Relaxed surfaces of OsAlP (Aea2)

Miller indices refer to the conventional cell with roughly a = 8.2 Å, b = 8.2 Å, c = 10.2 Å. A slab's termination, or an adsorbate's site, needn't be the most stable one. Unless it was free, the lattice is the bulk crystal's, which may come from another functional.

A (011) slab (16 Al, 16 Os and 16 P atoms), relaxed in r2SCAN+rVV10 with the first 20 atoms held:
48
Lattice="6.5358 0 0 0 8.2373 0 0 0 26.1474" pbc="T T F"
Al 2.455 0.515 10.898
Al 5.806 2.319 11.073
Os 0.936 6.775 11.1
Os 4.853 0 11.261
Os 4.198 4.119 11.782
Os 1.596 2.656 11.929
P 3.323 6.373 11.981
P 0.098 4.571 12.183
P 0.352 0.452 12.503
P 3.807 1.865 12.589
Al 1.247 6.437 13.558
Al 4.667 7.722 13.679
Al 4.988 3.603 14.082
Al 1.803 1.8 14.257
Os 3.469 5.581 14.284
Os 0.85 4.119 14.445
Os 0.196 0 14.966
Os 4.129 1.463 15.113
P 5.857 5.983 15.166
P 2.631 7.785 15.367
Al 2.81 6.519 7.243
Al 6.039 7.684 7.313
Al 6.508 3.588 7.581
Al 3.327 1.809 7.762
Os 4.948 5.537 7.995
Os 2.385 4.186 8.219
Os 1.641 0.052 8.582
P 0.764 5.993 8.72
Os 5.664 1.461 8.764
P 4.076 7.89 8.998
P 4.427 3.577 9.261
P 1.318 2.302 9.403
Al 5.249 5.916 10.359
Al 2.107 4.643 10.54
P 2.878 3.679 15.668
P 6.347 2.248 15.771
Al 3.751 5.92 16.752
Al 0.661 4.656 16.87
Al 1.012 0.382 17.268
Al 4.353 2.368 17.42
Os 5.976 6.722 17.455
Os 3.424 0.013 17.613
Os 2.73 4.083 18.038
Os 0.148 2.599 18.162
P 1.817 6.364 18.338
P 5.165 4.588 18.479
P 5.471 0.518 18.583
P 2.302 1.876 18.626

A (010) slab (24 Al, 24 Os and 24 P atoms), relaxed in r2SCAN+rVV10:
72
Lattice="8.2373 0 0 0 10.2293 0 0 0 26.1786" pbc="T T F"
Al 2.411 2.805 7.236
Al 1.708 7.919 7.236
P 0.45 1.261 7.44
P 3.668 6.376 7.44
Os 2.401 0.112 7.681
Os 1.718 5.226 7.681
Al 6.375 1.146 8.337
Al 5.981 6.26 8.337
P 6.022 3.692 8.72
P 6.334 8.807 8.72
Os 4.166 2.251 9.032
Os 0.058 3.061 8.999
Os 8.19 7.365 9.032
Os 4.061 8.176 8.999
P 2.314 3.937 9.493
P 1.805 9.051 9.493
Al 1.825 1.422 9.604
Al 2.293 6.537 9.604
Os 5.57 0.089 10.533
Os 6.786 5.204 10.533
P 7.762 1.423 10.836
Al 4.654 3.905 10.788
P 4.594 6.538 10.836
Al 7.702 9.02 10.788
P 3.711 1.427 11.245
P 0.408 6.541 11.245
Al 0.521 3.877 11.301
Al 3.598 8.992 11.301
Os 1.439 0.072 11.609
Os 2.68 5.187 11.609
Al 5.922 1.376 12.636
Al 6.434 6.491 12.636
P 6.384 3.882 12.69
P 5.972 8.997 12.69
Os 0 2.237 13.089
Os 4.119 3.066 13.089
Os 4.119 7.351 13.089
Os 0 8.18 13.089
Al 2.315 1.376 13.542
P 1.853 3.882 13.489
Al 1.803 6.491 13.542
P 2.265 8.997 13.489
Os 6.798 0.072 14.57
Os 5.558 5.187 14.57
P 4.527 1.427 14.933
Al 7.717 3.877 14.878
P 7.829 6.541 14.933
Al 4.639 8.992 14.878
P 0.476 1.423 15.342
P 3.643 6.538 15.342
Al 3.584 3.905 15.391
Al 0.535 9.02 15.391
Os 2.667 0.089 15.646
Os 1.451 5.204 15.646
Al 6.412 1.422 16.575
Al 5.944 6.537 16.575
P 5.923 3.937 16.685
P 6.433 9.051 16.685
Os 4.071 2.251 17.147
Os 0.048 7.365 17.147
Os 8.179 3.061 17.18
Os 4.177 8.176 17.18
P 2.215 3.692 17.458
P 1.903 8.807 17.458
Al 1.862 1.146 17.842
Al 2.257 6.26 17.842
Os 5.837 0.112 18.498
Os 6.519 5.226 18.498
P 7.787 1.261 18.739
P 4.569 6.376 18.739
Al 5.826 2.805 18.943
Al 6.53 7.919 18.943

A (100) slab (16 Al, 16 Os and 16 P atoms), relaxed in r2SCAN+rVV10 with the first 21 atoms held:
48
Lattice="6.5358 0 0 -1.4693 6.3685 0 0 0 29.9073" pbc="T T F"
Os 4.216 1.845 11.824
Os 0.868 4.509 11.824
P 2.181 0.604 12.276
Al 0.079 2.208 12.339
Os 3.47 4.361 13.287
Al -0.739 5.217 13.624
P 5.262 0.517 13.689
Al 3.263 2.033 14.143
P 1.26 3.701 14.078
Os 0.937 1.177 14.48
Al 2.612 5.392 15.427
P 4.715 3.788 15.49
Os 4.871 1.325 15.943
Os 0.214 5.029 15.943
P 2.436 0.923 16.395
Al 0.4 2.611 16.458
Os 4.13 5.191 17.405
Al 3.819 2.732 17.743
P 1.743 4.309 17.807
P 5.746 1.125 18.197
Al -0.183 5.916 18.261
Al 2.545 5.326 7.182
P 4.895 3.572 7.487
Os 0.228 4.897 7.833
Os 4.754 1.287 7.88
Al 0.571 2.405 7.943
P 2.412 0.871 8.184
Os 4.116 5.195 9.121
Al 3.756 2.743 9.539
P 1.676 4.247 9.54
P 5.782 1.123 9.937
Al -0.198 5.899 10.025
Os 1.567 1.983 10.378
Al 2.93 5.788 11.274
P 4.966 4.106 11.389
Os 1.59 1.999 18.581
P 4.984 4.112 19.646
Al 2.945 5.806 19.562
Os 4.196 1.855 20.049
Os 0.875 4.496 20.051
P 2.16 0.592 20.531
Al 0.048 2.185 20.537
Os 3.532 4.409 21.493
P 5.309 0.374 21.904
Al -0.598 5.047 22.105
P 1.445 3.524 22.211
Os 0.983 1.178 22.512
Al 3.419 1.931 22.45
